Relaxed structures: Fm-3m HoAs(100) on Fm-3m Cu(111)

5 cells of HoAs(100) on 15 of Cu(111), with [031] along [3-41]; the film is strained by +1.8% and −2.1% in the plane and +0.3% along its normal. The learned potential PET-MAD placed the film on the substrate, for up to three pairs of terminations. DFT then relaxed up to 6 Å on each side of the interface, with the rest of the substrate held and the rest of the film rigid, and the same atoms of each slab alone.

The interface (20 As, 90 Cu and 20 Ho atoms), relaxed in r2SCAN+rVV10:
130
Lattice="-2.5239 8.7432 0 -8.8338 -2.1858 0 0 0 34.56" pbc="T T F"
Cu -7.571 -1.462 6.595
Cu -8.833 0.724 6.595
Cu -6.309 0.724 6.595
Cu -3.785 0.724 6.595
Cu -1.261 0.724 6.595
Cu -10.095 2.909 6.595
Cu -7.571 2.909 6.595
Cu -5.047 2.909 6.595
Cu -2.523 2.909 6.595
Cu -8.833 5.095 6.595
Cu -6.309 5.095 6.595
Cu -3.785 5.095 6.595
Cu -7.571 7.281 6.595
Cu -5.047 7.281 6.595
Cu -2.523 7.281 6.595
Cu -8.834 -0.734 8.623
Cu -6.31 -0.734 8.623
Cu -3.786 -0.734 8.623
Cu -7.572 1.452 8.623
Cu -5.048 1.452 8.623
Cu -2.524 1.452 8.623
Cu -8.834 3.638 8.623
Cu -6.31 3.638 8.623
Cu -3.786 3.638 8.623
Cu -1.262 3.638 8.623
Cu -10.096 5.823 8.623
Cu -7.572 5.824 8.623
Cu -5.048 5.824 8.623
Cu -2.524 5.824 8.623
Cu -3.786 8.009 8.623
Cu -8.829 -2.184 10.655
Cu -7.567 0.002 10.655
Cu -5.043 0.002 10.655
Cu -2.519 0.002 10.655
Cu -8.829 2.188 10.655
Cu -6.305 2.188 10.655
Cu -3.781 2.188 10.655
Cu -1.257 2.188 10.655
Cu -10.091 4.374 10.655
Cu -7.567 4.374 10.655
Cu -5.043 4.374 10.655
Cu -2.519 4.374 10.655
Cu -8.829 6.559 10.655
Cu -6.305 6.559 10.655
Cu -3.781 6.559 10.655
Cu -7.558 -1.442 12.708
Cu -8.82 0.732 12.716
Cu -6.298 0.73 12.721
Cu -3.77 0.739 12.705
Cu -1.25 0.728 12.721
Cu -10.088 2.922 12.709
Cu -7.557 2.898 12.693
Cu -5.032 2.919 12.712
Cu -2.51 2.913 12.712
Cu -8.831 5.092 12.698
Cu -6.308 5.111 12.697
Cu -3.78 5.084 12.69
Cu -7.564 7.286 12.709
Cu -5.036 7.298 12.706
Cu -2.523 7.292 12.706
Cu -3.783 -0.696 14.731
Cu -8.78 3.604 14.731
Cu -6.306 3.654 14.714
Cu -5.022 5.836 14.697
Cu -2.553 5.811 14.73
Cu -10.092 5.867 14.71
Cu -8.824 -0.731 14.77
Cu -6.276 -0.728 14.787
Cu -7.562 1.438 14.8
Cu -5.023 1.459 14.76
Cu -2.501 1.466 14.778
Cu -3.753 3.616 14.787
Cu -1.242 3.659 14.752
Cu -7.599 5.8 14.755
Cu -3.77 8.001 14.802
Cu -10.073 4.362 16.568
Cu -6.288 6.556 16.625
Cu -5.041 4.387 16.694
Cu -7.553 -0.036 16.817
Cu -2.521 -0.015 16.804
Cu -6.289 2.215 16.754
Cu -1.241 2.202 16.805
Cu -11.323 6.531 16.845
Cu -5.031 0.006 16.891
Cu -8.809 2.192 16.888
Cu -3.769 2.186 16.875
Cu -7.551 4.38 16.894
Cu -2.493 4.386 16.851
Cu -8.812 6.53 16.868
Cu -3.773 6.543 16.915
As -7.292 -1.558 19.086
As -4.231 1.038 19.102
As -1.206 3.662 19.058
As -6.99 4.085 19.232
Ho -7.132 1.272 19.347
Ho -4.118 3.907 19.329
Ho -9.918 4.331 19.253
As -3.989 6.742 19.294
Ho -6.873 6.924 19.292
Ho -1.337 0.819 19.352
Ho -7.26 -1.58 22.095
As -1.333 0.841 22.138
Ho -4.235 1.045 22.104
As -7.139 1.261 22.133
Ho -1.209 3.678 22.097
As -4.102 3.881 22.132
Ho -7.017 4.112 22.112
As -9.911 4.327 22.097
Ho -3.98 6.73 22.124
As -6.894 6.955 22.116
As -7.264 -1.574 24.963
Ho -1.331 0.829 24.993
As -4.236 1.049 24.963
Ho -7.137 1.266 24.993
As -1.207 3.671 24.963
Ho -4.108 3.889 24.993
As -7.012 4.109 24.963
Ho -9.913 4.326 24.993
As -3.983 6.732 24.963
Ho -6.884 6.949 24.993
Ho -7.265 -1.574 27.793
Ho -4.237 1.049 27.793
Ho -1.208 3.672 27.793
Ho -7.013 4.109 27.793
Ho -3.984 6.732 27.793
As -1.332 0.831 27.94
As -7.137 1.268 27.94
As -4.108 3.891 27.94
As -9.913 4.328 27.94
As -6.885 6.951 27.94

The strained slab of Fm-3m HoAs(100) alone (20 As and 20 Ho atoms), relaxed in r2SCAN+rVV10:
40
Lattice="-2.5239 8.7432 0 -8.8338 -2.1858 0 0 0 22.4" pbc="T T F"
As -7.253 -1.567 6.829
As -4.225 1.056 6.829
As -1.196 3.679 6.829
As -7.001 4.116 6.829
As -3.972 6.739 6.829
Ho -1.322 0.838 6.997
Ho -7.128 1.275 6.997
Ho -4.099 3.897 6.997
Ho -9.904 4.335 6.997
Ho -6.875 6.958 6.997
Ho -7.253 -1.568 9.754
As -1.322 0.836 9.796
Ho -4.224 1.054 9.753
As -7.127 1.273 9.796
Ho -1.196 3.678 9.754
As -4.098 3.896 9.796
Ho -7.001 4.115 9.754
As -9.904 4.333 9.796
Ho -3.972 6.737 9.753
As -6.875 6.956 9.796
As -7.254 -1.57 12.64
As -4.225 1.053 12.64
As -1.196 3.676 12.64
As -7.001 4.113 12.64
As -3.973 6.736 12.64
Ho -1.321 0.833 12.669
Ho -7.126 1.27 12.669
Ho -4.098 3.893 12.669
Ho -9.902 4.33 12.669
Ho -6.874 6.953 12.669
Ho -7.255 -1.569 15.47
Ho -4.226 1.054 15.47
Ho -1.198 3.677 15.47
Ho -7.003 4.114 15.47
Ho -3.974 6.737 15.47
As -1.322 0.835 15.617
As -7.127 1.272 15.617
As -4.098 3.895 15.617
As -9.903 4.332 15.617
As -6.874 6.955 15.617
